Relaxed surfaces of SrMg9In3 (C2/m)

Miller indices refer to the conventional cell with roughly a = 6.0 Å, b = 14.7 Å, c = 7.9 Å, beta = 111.8°. A slab's termination, or an adsorbate's site, needn't be the most stable one. Unless it was free, the lattice is the bulk crystal's, which may come from another functional.

A (110) slab with In3MgSr beyond the crystal's formula (9 In, 19 Mg and 3 Sr atoms), relaxed in r2SCAN:
31
Lattice="7.8527 0 0 -1.1489 7.7858 0 0 0 25.8609" pbc="T T F"
In 4.95 5.713 7.522
In 1.739 2.115 7.634
Sr 1.233 5.762 7.792
Mg 4.561 0.917 8.013
Mg 6.565 3.131 8.019
Mg 7.501 0.296 8.953
Mg 3.548 3.736 9.598
Mg 2.528 0.645 10.312
Mg 6.442 5.213 10.299
In 3.931 6.731 10.279
In 0.592 2.858 10.461
Mg 5.464 2.028 11.091
Mg 1.474 5.536 11.506
Sr 0 0 12.93
In 3.926 0 12.93
Mg -0.574 3.893 12.93
Mg 4.329 5.036 12.88
Mg 2.375 2.749 12.981
Mg 5.23 2.25 14.355
Mg 1.24 5.757 14.77
In 6.112 4.928 15.4
Mg 4.176 7.141 15.549
In 2.773 1.055 15.582
Mg 0.262 2.573 15.561
Mg 3.156 4.05 16.263
Mg -0.797 7.49 16.908
Mg 0.139 4.655 17.842
Mg 2.143 6.869 17.848
Sr 5.47 2.024 18.069
In 4.965 5.671 18.227
In 1.754 2.073 18.339

A (110) slab with In8Sr2 beyond the crystal's formula (20 In, 36 Mg and 6 Sr atoms), relaxed in r2SCAN:
62
Lattice="7.8701 0 0 2.2927 15.5371 0 0 0 25.8609" pbc="T T F"
In 6.097 2.051 7.524
In 7.253 9.777 7.464
In 2.962 5.688 7.624
In 4.183 13.532 7.62
Sr 6.617 5.776 7.776
Sr 7.858 13.463 7.774
Mg 3.302 0.823 7.997
Mg 1.331 3.103 8.01
In 4.429 8.589 8.005
Mg 2.696 10.894 8.013
Mg 1.499 8.056 8.924
Mg 0.346 0.285 8.966
Mg 4.329 3.718 9.592
Mg 5.523 11.508 9.625
In 8.428 10.671 10.214
Mg 5.366 0.636 10.294
In 7.235 2.879 10.311
Mg 1.387 5.169 10.312
Mg 6.507 8.412 10.29
Mg 2.598 12.938 10.307
In 3.853 6.746 10.48
In 5.044 14.561 10.463
Mg 2.357 2.082 11.107
Mg 3.535 9.838 11.111
Mg 6.395 5.508 11.494
Mg 7.586 13.283 11.484
Sr 0 0 12.93
Mg 3.935 0 12.93
Mg 5.481 2.747 12.887
Sr 1.146 7.769 12.93
Mg 5.081 7.769 12.93
Mg 6.66 10.52 12.85
In 1.732 11.633 12.911
In 8.431 3.904 12.95
Mg 3.503 5.017 13.011
Mg 4.682 12.79 12.974
Mg 2.577 2.254 14.377
Mg 3.768 10.029 14.367
Mg 6.628 5.699 14.75
Mg 7.806 13.455 14.754
In 5.119 0.976 15.398
In 6.31 8.791 15.381
Mg 8.776 10.368 15.549
In 2.927 12.658 15.55
Mg 7.565 2.599 15.554
In 1.734 4.866 15.647
Mg 3.656 7.125 15.571
Mg 4.797 14.902 15.567
Mg 4.64 4.029 16.236
Mg 5.833 11.819 16.269
Mg 8.663 7.481 16.937
Mg 9.816 15.253 16.895
Mg 7.466 4.643 17.848
In 5.734 6.949 17.856
Mg 8.832 12.434 17.851
Mg 6.861 14.714 17.864
Sr 2.305 2.074 18.087
Sr 3.545 9.761 18.085
In 5.979 2.005 18.241
In 7.2 9.849 18.237
In 4.065 13.487 18.337
In 2.91 5.76 18.397

A (110) slab with InMg3Sr beyond the crystal's formula (7 In, 21 Mg and 3 Sr atoms), relaxed in r2SCAN:
31
Lattice="7.8527 0 0 -1.1489 7.7858 0 0 0 25.8609" pbc="T T F"
In 4.892 5.703 7.511
Mg 1.729 2.011 7.625
Sr 1.172 5.8 7.811
Mg 4.582 0.795 7.962
Mg 6.456 3.137 8.036
Mg 7.469 0.278 9.026
Mg 3.534 3.747 9.603
Mg 2.536 0.641 10.311
Mg 6.413 5.206 10.316
In 3.913 6.727 10.297
In 0.6 2.896 10.367
Mg 5.454 2.032 11.078
Mg 1.471 5.534 11.52
Sr 0 0 12.93
In 3.926 0 12.93
Mg -0.574 3.893 12.93
Mg 4.327 5.033 12.907
Mg 2.376 2.753 12.954
Mg 5.233 2.252 14.341
Mg 1.25 5.754 14.783
Mg 0.291 2.58 15.545
In 6.103 4.89 15.494
In 2.79 1.059 15.563
Mg 4.167 7.145 15.55
Mg 3.17 4.038 16.257
Mg -0.765 7.508 16.835
Mg 0.248 4.649 17.825
Mg 2.122 6.991 17.899
Sr 5.532 1.985 18.05
Mg 4.975 5.775 18.236
In 1.812 2.083 18.35

A (110) slab with In4Mg10 beyond the crystal's formula (16 In, 46 Mg and 4 Sr atoms), relaxed in r2SCAN:
66
Lattice="7.8701 0 0 2.2927 15.5371 0 0 0 28.0654" pbc="T T F"
Mg 1.216 7.825 8.127
Mg 4.552 3.856 8.579
In 8.426 10.655 8.634
Mg 5.573 11.698 8.555
In 7.342 2.75 8.743
Mg 1.626 4.853 8.73
Mg 5.236 0.739 8.823
Mg 6.225 8.661 8.776
Mg 2.666 12.815 8.804
In 3.853 6.797 8.965
In 4.957 14.608 9.001
Mg 2.394 2.035 9.592
Mg 3.461 9.83 9.586
Mg 6.666 5.693 9.682
Mg 7.64 13.341 9.926
In 8.404 3.872 11.392
Mg 5.163 7.749 11.443
In 9.554 11.58 11.401
Sr 2.306 15.531 11.405
Mg 3.999 0.022 11.469
Mg 5.556 2.805 11.488
Mg 3.556 5.039 11.52
Sr 9.012 7.75 11.545
Mg 6.689 10.556 11.46
Mg 4.723 12.827 11.554
Mg 2.608 2.281 12.887
Mg 3.778 10.045 12.859
Mg 6.646 5.677 13.275
Mg 7.807 13.472 13.298
In 5.081 0.999 14.033
Mg 7.592 2.648 14.016
In 1.709 4.88 14.036
Mg 3.729 7.106 14.039
In 6.228 8.767 14.033
Mg 8.727 10.428 14.027
In 2.876 12.655 14.03
Mg 4.863 14.886 14.049
Mg 4.648 4.062 14.768
Mg 5.809 11.857 14.79
Mg 8.678 7.489 15.207
Mg 9.848 15.253 15.178
Mg 7.733 4.708 16.512
Sr 3.443 9.785 16.521
Mg 8.9 12.496 16.545
Mg 6.164 1.975 16.597
Mg 5.767 6.978 16.605
Mg 7.292 9.785 16.622
Mg 6.899 14.73 16.577
Sr 2.279 2.003 16.66
In 2.901 5.954 16.665
In 4.051 13.662 16.674
Mg 4.815 4.193 18.139
Mg 5.789 11.841 18.383
Mg 8.995 7.704 18.48
Mg 10.061 15.499 18.473
In 7.499 2.926 19.065
In 8.603 10.737 19.1
Mg 4.926 1.258 19.243
Mg 1.919 4.719 19.261
Mg 6.23 8.873 19.289
Mg 2.959 12.682 19.335
In 5.113 14.784 19.323
In 4.029 6.879 19.432
Mg 6.882 5.836 19.51
Mg 7.904 13.679 19.486
Mg 3.369 9.709 19.939

A (110) slab with In2Mg6 beyond the crystal's formula (8 In, 24 Mg and 2 Sr atoms), relaxed in r2SCAN:
34
Lattice="7.8527 0 0 -1.1489 7.7858 0 0 0 28.0654" pbc="T T F"
Mg 7.769 0.098 8.106
Mg 3.339 3.884 8.59
In 3.962 6.801 8.649
Mg 2.771 0.882 8.761
Mg 6.251 4.938 8.787
In 0.558 2.827 8.959
Mg 5.487 2.029 9.633
Mg 1.243 5.756 9.719
In 2.821 7.754 11.393
Sr 0.02 0.009 11.538
Mg 2.334 2.807 11.536
Mg -0.581 3.973 11.451
Mg 4.278 5.088 11.465
Mg 5.208 2.27 12.867
Mg 1.27 5.738 13.236
In 2.771 0.988 14.033
Mg 0.286 2.662 14.041
In 6.123 4.881 14.033
Mg 4.108 7.1 14.024
Mg 3.124 4.025 14.829
Mg -0.814 7.493 15.198
Sr 5.522 1.968 16.528
Mg 2.059 6.956 16.53
Mg 0.115 4.675 16.6
Mg 4.974 5.789 16.614
In 1.573 2.008 16.673
Mg 3.151 4.006 18.347
Mg -1.093 7.734 18.432
In 3.835 6.936 19.107
Mg 2.771 1.094 19.304
Mg 5.995 4.824 19.279
In 0.432 2.961 19.417
Mg 1.054 5.878 19.475
Mg 5.626 1.879 19.959

A (110) slab with In2Mg4 beyond the crystal's formula (8 In, 22 Mg and 2 Sr atoms), relaxed in r2SCAN:
32
Lattice="7.8527 0 0 -1.1489 7.7858 0 0 0 27.3593" pbc="T T F"
Mg 5.652 1.892 8.189
In 6.323 4.853 8.375
Mg 3.844 6.599 8.433
Mg 0.784 3.065 8.461
In 2.83 0.787 8.639
Mg 7.781 0.06 9.205
Mg 3.692 3.641 9.557
Sr 1.161 5.815 11.044
In 5.145 5.791 11.048
Mg 1.708 1.976 11.107
Mg 6.578 3.101 11.131
Mg 4.643 0.809 11.188
Mg 7.525 0.283 12.533
Mg 3.554 3.779 12.953
Mg 2.573 0.646 13.687
In 0.581 2.905 13.68
Mg 6.441 5.163 13.673
In 3.933 6.797 13.68
Mg 5.46 2.03 14.406
Mg 1.489 5.526 14.826
Mg 2.436 2.708 16.228
Mg 4.371 5.001 16.171
In 3.869 0.019 16.311
Mg -0.546 3.833 16.252
Sr -1.148 7.78 16.315
Mg 5.322 2.168 17.803
Mg 1.233 5.75 18.154
In 6.184 5.022 18.721
Mg 0.378 2.745 18.898
Mg 4.021 6.995 18.926
In 2.691 0.956 18.984
Mg 3.363 3.917 19.17

A (110) slab with InMg5Sr beyond the crystal's formula (7 In, 23 Mg and 3 Sr atoms), relaxed in r2SCAN:
33
Lattice="7.8527 0 0 -1.1489 7.7858 0 0 0 28.7347" pbc="T T F"
Mg 3.873 3.537 8.031
Mg 1.619 2.013 9.042
In 5.122 5.928 8.976
Sr 1.172 5.804 9.279
Mg 4.604 0.86 9.374
Mg 6.502 3.163 9.48
Mg 7.521 0.295 10.573
Mg 3.503 3.802 11.174
Mg 2.542 0.689 11.737
In 3.903 6.783 11.729
In 0.584 2.925 11.804
Mg 6.403 5.218 11.783
Mg 5.465 2.05 12.55
Mg 1.432 5.582 12.945
Mg 4.322 5.028 14.336
Sr 0 0 14.367
In 3.926 0 14.367
Mg 2.382 2.758 14.399
Mg -0.574 3.893 14.367
Mg 5.271 2.204 15.789
Mg 1.239 5.736 16.184
In 6.119 4.861 16.931
In 2.801 1.003 17.006
Mg 0.301 2.568 16.951
Mg 4.162 7.097 16.998
Mg 3.201 3.984 17.561
Mg -0.817 7.491 18.161
Mg 0.201 4.623 19.255
Mg 2.1 6.925 19.361
Sr 5.532 1.982 19.456
Mg 5.085 5.773 19.693
In 1.582 1.858 19.758
Mg 2.83 4.249 20.704

A (110) slab with Mg8Sr2 beyond the crystal's formula (12 In, 44 Mg and 6 Sr atoms), relaxed in r2SCAN:
62
Lattice="7.8701 0 0 2.2927 15.5371 0 0 0 25.8609" pbc="T T F"
Mg 7.211 9.752 7.516
In 6.09 2.093 7.586
Mg 2.854 5.716 7.625
Mg 4.092 13.592 7.596
Sr 6.698 5.718 7.826
Sr 7.911 13.649 7.806
Mg 3.314 0.962 8.048
Mg 1.229 3.106 7.986
Mg 4.416 8.563 7.969
Mg 2.529 10.919 7.95
Mg 1.492 8.087 9.048
Mg 0.345 0.346 9.065
Mg 5.466 11.529 9.531
Mg 4.344 3.727 9.653
In 8.342 10.735 10.133
Mg 5.359 0.68 10.342
Mg 1.419 5.147 10.341
Mg 6.486 8.422 10.298
Mg 2.58 12.948 10.29
In 7.252 2.904 10.392
In 3.924 6.741 10.363
In 5.072 14.553 10.376
Mg 3.53 9.843 11.037
Mg 2.359 2.082 11.116
Mg 7.557 13.283 11.488
Mg 6.406 5.505 11.556
Sr 0 0 12.93
Mg 3.935 0 12.93
Sr 1.146 7.769 12.93
Mg 5.081 7.769 12.93
Mg 6.639 10.518 12.864
In 9.566 11.603 12.856
Mg 4.663 12.778 12.907
Mg 5.5 2.759 12.954
In 0.596 3.934 13.005
Mg 3.524 5.019 12.997
Mg 3.757 10.033 14.305
Mg 2.605 2.254 14.373
Mg 7.804 13.455 14.744
Mg 6.633 5.694 14.824
In 5.091 0.984 15.485
In 6.238 8.796 15.498
Mg 8.743 10.39 15.52
In 2.911 12.633 15.469
Mg 4.803 14.857 15.519
Mg 7.583 2.59 15.571
Mg 3.676 7.115 15.562
In 1.821 4.802 15.728
Mg 5.819 11.81 16.208
Mg 4.697 4.009 16.33
Mg 8.671 7.45 16.813
Mg 9.818 15.191 16.796
Mg 6.849 14.575 17.812
Mg 7.634 4.618 17.911
Mg 5.746 6.975 17.891
Mg 8.933 12.431 17.875
Sr 3.465 9.819 18.035
Sr 2.252 1.888 18.055
Mg 7.309 9.821 18.236
Mg 6.071 1.945 18.265
Mg 2.952 5.786 18.345
In 4.073 13.444 18.275

A (110) slab with In8Mg8Sr2 beyond the crystal's formula (11 In, 17 Mg and 3 Sr atoms), relaxed in r2SCAN:
31
Lattice="7.8527 0 0 -1.1489 7.7858 0 0 0 25.8609" pbc="T T F"
In 4.955 5.763 7.477
In 1.746 2.16 7.621
Sr 1.168 5.756 7.77
Mg 4.562 1.049 8.021
In 6.55 3.146 7.972
Mg 7.526 0.318 8.951
Mg 3.509 3.786 9.614
In 3.922 6.788 10.242
Mg 2.535 0.672 10.31
Mg 6.419 5.203 10.29
In 0.582 2.849 10.475
Mg 5.437 2.068 11.127
Mg 1.447 5.558 11.475
Sr 0 0 12.93
In 3.926 0 12.93
Mg -0.574 3.893 12.93
Mg 4.331 5.034 12.85
Mg 2.373 2.751 13.011
Mg 5.257 2.228 14.386
Mg 1.267 5.717 14.734
In 6.122 4.937 15.386
In 2.782 0.997 15.619
Mg 0.285 2.583 15.571
Mg 4.169 7.114 15.551
Mg 3.195 4 16.247
Mg -0.822 7.467 16.91
Mg 2.142 6.737 17.84
In 0.154 4.64 17.889
Sr 5.536 2.03 18.091
In 4.958 5.626 18.24
In 1.749 2.023 18.384

A (110) slab with InMg23Sr beyond the crystal's formula (10 In, 50 Mg and 4 Sr atoms), relaxed in r2SCAN:
64
Lattice="7.8701 0 0 2.2927 15.5371 0 0 0 27.3593" pbc="T T F"
Mg 2.203 1.915 8.136
Mg 3.401 9.734 8.115
Mg 5.072 0.763 8.367
Mg 6.317 8.565 8.39
Mg 5.175 14.314 8.432
Mg 7.157 3.017 8.46
Mg 1.49 4.99 8.506
Mg 4.111 6.618 8.473
Mg 8.318 10.883 8.472
In 2.674 12.676 8.666
Mg 0.177 0.112 9.343
Mg 1.391 7.987 9.402
Mg 4.213 3.62 9.503
Mg 5.393 11.391 9.544
In 6.088 1.824 10.99
In 7.262 9.629 11.03
Mg 3.222 0.809 11.092
Mg 1.268 3.074 11.121
Mg 2.858 5.801 11.07
Sr 6.734 5.786 11.087
Mg 4.403 8.587 11.116
Sr 7.891 13.542 11.087
Mg 4.036 13.556 11.122
Mg 2.428 10.828 11.173
Mg 0.317 0.28 12.551
Mg 1.476 8.047 12.577
Mg 4.349 3.704 12.914
Mg 5.517 11.47 12.966
Mg 5.279 0.673 13.659
In 7.288 2.883 13.664
Mg 1.433 5.101 13.663
In 3.935 6.77 13.68
Mg 6.437 8.439 13.697
In 8.452 10.657 13.695
Mg 2.591 12.867 13.701
In 5.081 14.539 13.68
Mg 2.353 2.071 14.394
Mg 3.521 9.836 14.445
Mg 6.394 5.493 14.782
Mg 7.553 13.26 14.809
Mg 5.442 2.712 16.187
Mg 3.467 4.954 16.243
Mg 6.602 10.466 16.238
Mg 6.127 15.521 16.238
In 0.608 3.912 16.33
Mg 5.012 7.739 16.289
Sr 9.006 7.754 16.272
Mg 4.648 12.731 16.268
Sr 10.142 15.535 16.273
In 1.782 11.716 16.37
Mg 2.477 2.149 17.815
Mg 3.657 9.92 17.856
Mg 6.479 5.553 17.957
Mg 7.693 13.429 18.017
In 5.196 0.864 18.693
Mg 7.422 2.657 18.887
Mg 3.759 6.922 18.886
Mg 6.38 8.55 18.853
Mg 8.584 10.523 18.899
Mg 4.988 14.764 18.928
Mg 1.553 4.975 18.969
Mg 2.798 12.778 18.992
Mg 4.469 3.806 19.244
Mg 5.667 11.625 19.223

A (110) slab with In3Mg3Sr beyond the crystal's formula (9 In, 21 Mg and 3 Sr atoms), relaxed in r2SCAN:
33
Lattice="7.8527 0 0 -1.1489 7.7858 0 0 0 28.7347" pbc="T T F"
In 3.784 3.498 8.178
Mg 1.556 1.987 9.019
In 5.108 5.946 8.951
Sr 1.19 5.758 9.249
Mg 4.567 0.846 9.333
Mg 6.445 3.172 9.441
Mg 7.487 0.297 10.561
Mg 3.459 3.81 11.238
Mg 2.508 0.683 11.711
In 3.869 6.797 11.721
In 0.529 2.918 11.788
Mg 6.384 5.225 11.779
Mg 5.447 2.052 12.56
Mg 1.413 5.584 12.934
Sr 0 0 14.367
In 3.926 0 14.367
Mg 2.386 2.75 14.384
Mg -0.574 3.893 14.367
Mg 4.318 5.036 14.351
Mg 5.29 2.202 15.801
Mg 1.256 5.734 16.175
In 6.174 4.867 16.947
In 2.835 0.989 17.014
Mg 0.32 2.56 16.956
Mg 4.196 7.103 17.023
Mg 3.245 3.975 17.497
Mg -0.784 7.489 18.174
Mg 0.259 4.614 19.293
Mg 2.137 6.94 19.402
Sr 5.514 2.027 19.485
Mg 5.148 5.799 19.716
In 1.596 1.84 19.783
In 2.92 4.287 20.556

A (110) slab with Mg6Sr2 beyond the crystal's formula (12 In, 42 Mg and 6 Sr atoms), relaxed in r2SCAN:
60
Lattice="7.8701 0 0 2.2927 15.5371 0 0 0 25.8609" pbc="T T F"
In 6.131 2.048 7.594
Mg 4.156 13.663 7.616
Mg 2.868 5.716 7.688
Sr 7.958 13.704 7.817
Sr 6.704 5.606 7.871
Mg 1.283 3.092 8.05
Mg 4.439 8.512 8.04
Mg 2.803 10.964 8.043
Mg 3.351 0.953 8.054
Mg 1.497 8.117 9.024
Mg 0.362 0.353 9.101
Mg 5.514 11.559 9.616
Mg 4.351 3.696 9.677
In 8.366 10.748 9.918
Mg 6.535 8.42 10.257
Mg 2.606 12.97 10.303
Mg 5.368 0.693 10.363
In 7.271 2.896 10.427
Mg 1.418 5.158 10.385
In 3.932 6.706 10.419
In 5.07 14.58 10.413
Mg 3.564 9.843 11.044
Mg 2.364 2.096 11.161
Mg 7.573 13.271 11.455
Mg 6.409 5.495 11.577
Mg 6.652 10.519 12.806
In 9.564 11.56 12.787
Sr 0 0 12.93
Mg 3.935 0 12.93
Sr 1.146 7.769 12.93
Mg 5.081 7.769 12.93
Mg 4.68 12.782 12.903
Mg 5.483 2.756 12.958
In 0.598 3.977 13.074
Mg 3.511 5.018 13.055
Mg 3.753 10.043 14.284
Mg 2.59 2.266 14.406
Mg 7.799 13.441 14.7
Mg 6.599 5.694 14.816
In 5.093 0.957 15.447
In 6.23 8.832 15.442
In 2.891 12.641 15.434
Mg 8.745 10.379 15.475
Mg 4.794 14.844 15.498
Mg 7.557 2.567 15.558
Mg 3.628 7.117 15.604
In 1.796 4.789 15.943
Mg 4.648 3.978 16.245
Mg 5.812 11.841 16.184
Mg 8.666 7.42 16.837
Mg 9.801 15.184 16.76
Mg 7.359 4.573 17.818
Mg 5.723 7.025 17.821
Mg 8.88 12.445 17.811
Mg 6.812 14.584 17.807
Sr 2.205 1.834 18.044
Sr 3.458 9.931 17.99
Mg 6.006 1.874 18.245
Mg 7.294 9.821 18.173
In 4.032 13.489 18.267

A (110) slab with Mg8Sr2 beyond the crystal's formula (12 In, 44 Mg and 6 Sr atoms), relaxed in r2SCAN:
62
Lattice="7.8701 0 0 2.2927 15.5371 0 0 0 28.7347" pbc="T T F"
Mg 4.063 3.396 8.051
In 6.258 1.835 9.002
Mg 2.897 5.874 9.066
Mg 4.163 13.593 9.067
Sr 6.696 5.628 9.296
Sr 7.974 13.65 9.293
Mg 1.347 3.076 9.423
Mg 3.332 0.836 9.467
Mg 4.484 8.59 9.514
Mg 2.768 10.956 9.533
Mg 1.493 8.134 10.479
Mg 0.372 0.3 10.582
Mg 5.52 11.53 11.085
Mg 4.381 3.741 11.188
In 8.368 10.729 11.461
Mg 6.542 8.409 11.726
Mg 5.375 0.7 11.797
In 7.3 2.924 11.773
Mg 1.424 5.191 11.757
Mg 2.622 12.949 11.793
In 5.106 14.547 11.838
In 3.914 6.762 11.863
Mg 3.554 9.849 12.533
Mg 2.363 2.089 12.577
Mg 7.586 13.277 12.917
Mg 6.42 5.508 12.98
Mg 5.486 2.762 14.346
Mg 6.643 10.514 14.27
In 9.549 11.577 14.283
Sr 0 0 14.367
Mg 3.935 0 14.367
Sr 1.146 7.769 14.367
Mg 5.081 7.769 14.367
Mg 4.677 12.775 14.388
In 0.614 3.96 14.451
Mg 3.52 5.023 14.465
Mg 2.577 2.26 15.818
Mg 3.742 10.029 15.754
Mg 6.609 5.688 16.202
Mg 7.8 13.448 16.158
In 5.057 0.99 16.897
Mg 7.54 2.588 16.942
In 6.249 8.775 16.872
Mg 4.788 14.837 16.937
Mg 3.621 7.128 17.008
Mg 8.739 10.346 16.977
In 2.863 12.613 16.961
In 1.795 4.808 17.274
Mg 5.782 11.796 17.546
Mg 4.643 4.007 17.65
Mg 9.791 15.238 18.153
Mg 8.67 7.404 18.255
Mg 7.395 4.581 19.201
Mg 5.679 6.947 19.22
Mg 8.816 12.461 19.312
Mg 6.831 14.701 19.268
Sr 2.189 1.888 19.441
Sr 3.467 9.909 19.439
Mg 5.999 1.944 19.667
Mg 7.266 9.663 19.668
In 3.905 13.703 19.732
Mg 6.1 12.141 20.683

A (110) slab with In2Mg14Sr2 beyond the crystal's formula (5 In, 23 Mg and 3 Sr atoms), relaxed in r2SCAN:
31
Lattice="7.8527 0 0 -1.1489 7.7858 0 0 0 25.8609" pbc="T T F"
Mg 1.715 2.052 7.616
Mg 4.96 5.752 7.562
Sr 1.11 5.847 7.83
Mg 4.548 0.883 7.98
Mg 6.533 3.146 8.005
Mg 7.473 0.319 9.075
Mg 3.508 3.743 9.587
In 3.881 6.727 10.236
Mg 2.53 0.674 10.326
Mg 6.409 5.197 10.325
In 0.586 2.903 10.38
Mg 5.443 2.055 11.074
Mg 1.47 5.534 11.527
Sr 0 0 12.93
In 3.926 0 12.93
Mg -0.574 3.893 12.93
Mg 4.322 5.035 12.905
Mg 2.381 2.751 12.956
Mg 5.234 2.252 14.334
Mg 1.26 5.731 14.787
Mg 0.295 2.588 15.536
In 6.118 4.883 15.48
Mg 4.174 7.112 15.535
In 2.823 1.058 15.625
Mg 3.195 4.043 16.274
Mg -0.769 7.467 16.786
Mg 0.171 4.64 17.855
Mg 2.156 6.903 17.881
Sr 5.594 1.939 18.031
Mg 4.989 5.733 18.245
Mg 1.744 2.034 18.299

A (110) slab with In10Mg6Sr2 beyond the crystal's formula (13 In, 15 Mg and 3 Sr atoms), relaxed in r2SCAN:
31
Lattice="7.8527 0 0 -1.1489 7.7858 0 0 0 25.8609" pbc="T T F"
In 4.946 5.773 7.461
In 1.66 2.171 7.599
Sr 1.193 5.84 7.725
In 4.52 0.987 7.976
In 6.52 3.168 7.961
Mg 7.517 0.293 8.944
Mg 3.486 3.781 9.561
Mg 2.54 0.669 10.313
Mg 6.436 5.193 10.282
In 3.963 6.75 10.298
In 0.543 2.809 10.498
Mg 5.41 2.066 11.128
Mg 1.454 5.548 11.447
Sr 0 0 12.93
In 3.926 0 12.93
Mg -0.574 3.893 12.93
Mg 4.322 5.044 12.887
Mg 2.382 2.742 12.973
Mg 5.25 2.238 14.414
Mg 1.294 5.719 14.733
In 6.16 4.977 15.363
Mg 4.164 7.117 15.547
In 2.741 1.036 15.563
Mg 0.268 2.593 15.579
Mg 3.218 4.005 16.3
Mg -0.813 7.493 16.917
In 0.184 4.618 17.9
In 2.184 6.798 17.885
Sr 5.511 1.946 18.136
In 5.044 5.615 18.262
In 1.757 2.012 18.4

A (110) slab with InMg17Sr beyond the crystal's formula (4 In, 26 Mg and 2 Sr atoms), relaxed in r2SCAN:
32
Lattice="7.8527 0 0 -1.1489 7.7858 0 0 0 27.3593" pbc="T T F"
Mg 5.613 1.941 8.107
Mg 6.341 4.989 8.389
Mg 2.697 0.763 8.5
Mg 0.719 3.098 8.472
Mg 3.779 6.652 8.463
Mg 7.618 0.211 9.413
Mg 3.644 3.655 9.507
In 5.11 5.767 11.013
Mg 4.623 0.807 11.124
Mg 1.702 1.981 11.079
Mg 6.56 3.086 11.12
Sr 1.14 5.819 11.097
Mg 7.524 0.278 12.571
Mg 3.552 3.761 12.94
Mg 2.609 0.687 13.672
In 0.581 2.905 13.68
Mg 6.405 5.122 13.687
In 3.933 6.797 13.68
Mg 5.462 2.048 14.419
Mg 1.49 5.531 14.788
Mg 2.454 2.723 16.239
Mg 4.391 5.003 16.235
In 3.904 0.043 16.346
Mg -0.541 3.828 16.28
Sr -1.127 7.776 16.262
Mg 5.37 2.154 17.852
Mg 1.397 5.599 17.946
Mg 0.442 2.711 18.888
Mg 6.317 5.046 18.86
Mg 4.086 6.943 18.896
Mg 2.673 0.821 18.971
Mg 3.401 3.868 19.253

A (11-1) slab (6 In, 18 Mg and 2 Sr atoms), relaxed in RPBE with the first 19 atoms held:
26
Lattice="7.9952 0 0 1.1927 7.9428 0 0 0 25.6198" pbc="T T F"
Mg 4.611 3.95 6.834
In 5.323 0.865 7.048
Mg 3.919 7.142 7.126
Mg 7.595 2.753 7.183
Mg 1.672 5.121 7.159
Mg 6.672 5.785 8.023
Mg 2.596 2.216 8.247
Sr 0 0 9.838
In 3.998 0 9.838
In 0.596 3.971 9.838
Mg 3.629 5.13 9.799
Mg 5.559 2.812 9.877
Mg 6.513 5.64 11.351
Mg 2.402 2.086 11.769
Mg 5.328 0.704 12.488
Mg 7.399 2.95 12.498
Mg 1.474 5.196 12.507
In 3.997 6.921 12.498
Mg 4.4 3.814 13.227
Mg 0.261 0.23 13.711
Mg 3.263 0.833 14.934
Mg 1.313 3.154 14.912
Sr 6.789 5.889 15.035
In 6.31 2.003 15.267
In 2.762 6.006 15.43
Mg 4.015 3.492 16.331

A (11-1) slab (6 In, 18 Mg and 2 Sr atoms), relaxed in RPBE with the first 14 atoms held:
26
Lattice="7.9952 0 0 1.1927 7.9428 0 0 0 25.6198" pbc="T T F"
Mg 4.029 3.509 6.796
In 2.766 6.027 7.706
In 6.322 1.997 7.856
Sr 6.803 5.902 8.094
Mg 3.271 0.843 8.187
Mg 1.319 3.162 8.207
Mg 0.289 0.26 9.476
Mg 4.4 3.814 9.893
Mg 5.328 0.704 10.631
Mg 7.399 2.95 10.622
Mg 1.474 5.196 10.613
In 3.997 6.921 10.622
Mg 2.402 2.086 11.351
Mg 6.513 5.64 11.769
Mg 5.479 2.758 13.213
Mg 3.57 5.091 13.247
In 3.982 0.019 13.3
In 0.598 3.935 13.267
Sr 9.153 7.919 13.295
Mg 2.545 2.183 14.91
Mg 6.643 5.761 15.076
Mg 7.542 2.742 15.915
Mg 1.638 5.099 15.95
Mg 3.888 7.102 15.977
In 5.285 0.845 16.101
Mg 4.574 3.937 16.258

A (11-1) slab with H added as an adsorbate (1 H, 6 In, 18 Mg and 2 Sr atoms), relaxed in RPBE with the first 14 atoms held:
27
Lattice="7.9952 0 0 1.1927 7.9428 0 0 0 25.6198" pbc="T T F"
Mg 4.029 3.509 6.796
In 2.766 6.027 7.706
In 6.322 1.997 7.856
Sr 6.803 5.902 8.094
Mg 3.271 0.843 8.187
Mg 1.319 3.162 8.207
Mg 0.289 0.26 9.476
Mg 4.4 3.814 9.893
Mg 5.328 0.704 10.631
Mg 7.399 2.95 10.622
Mg 1.474 5.196 10.613
In 3.997 6.921 10.622
Mg 2.402 2.086 11.351
Mg 6.513 5.64 11.769
Mg 5.499 2.794 13.248
In 4.049 0.039 13.288
In 0.607 3.937 13.263
Mg 3.565 5.136 13.274
Sr 7.991 0.02 13.399
Mg 2.542 2.189 14.874
Mg 6.627 5.796 15.082
H 1.282 0.8 15.53
Mg 7.484 2.774 15.906
Mg 3.788 7.183 15.898
Mg 1.599 5.052 15.958
In 5.23 0.869 16.098
Mg 4.526 3.985 16.265

A (11-1) slab with H added as an adsorbate (1 H, 6 In, 18 Mg and 2 Sr atoms), relaxed in RPBE with the first 19 atoms held:
27
Lattice="7.9952 0 0 1.1927 7.9428 0 0 0 25.6198" pbc="T T F"
Mg 4.611 3.95 6.834
In 5.323 0.865 7.048
Mg 3.919 7.142 7.126
Mg 7.595 2.753 7.183
Mg 1.672 5.121 7.159
Mg 6.672 5.785 8.023
Mg 2.596 2.216 8.247
Sr 0 0 9.838
In 3.998 0 9.838
In 0.596 3.971 9.838
Mg 3.629 5.13 9.799
Mg 5.559 2.812 9.877
Mg 6.513 5.64 11.351
Mg 2.402 2.086 11.769
Mg 5.328 0.704 12.488
Mg 7.399 2.95 12.498
Mg 1.474 5.196 12.507
In 3.997 6.921 12.498
Mg 4.4 3.814 13.227
Mg 0.244 0.229 13.677
Mg 3.303 0.815 14.913
Mg 1.288 3.225 14.921
Sr 6.782 5.905 15.061
In 6.318 2.003 15.274
In 2.76 6.063 15.44
H 2.612 2.285 16.062
Mg 4.098 3.597 16.335
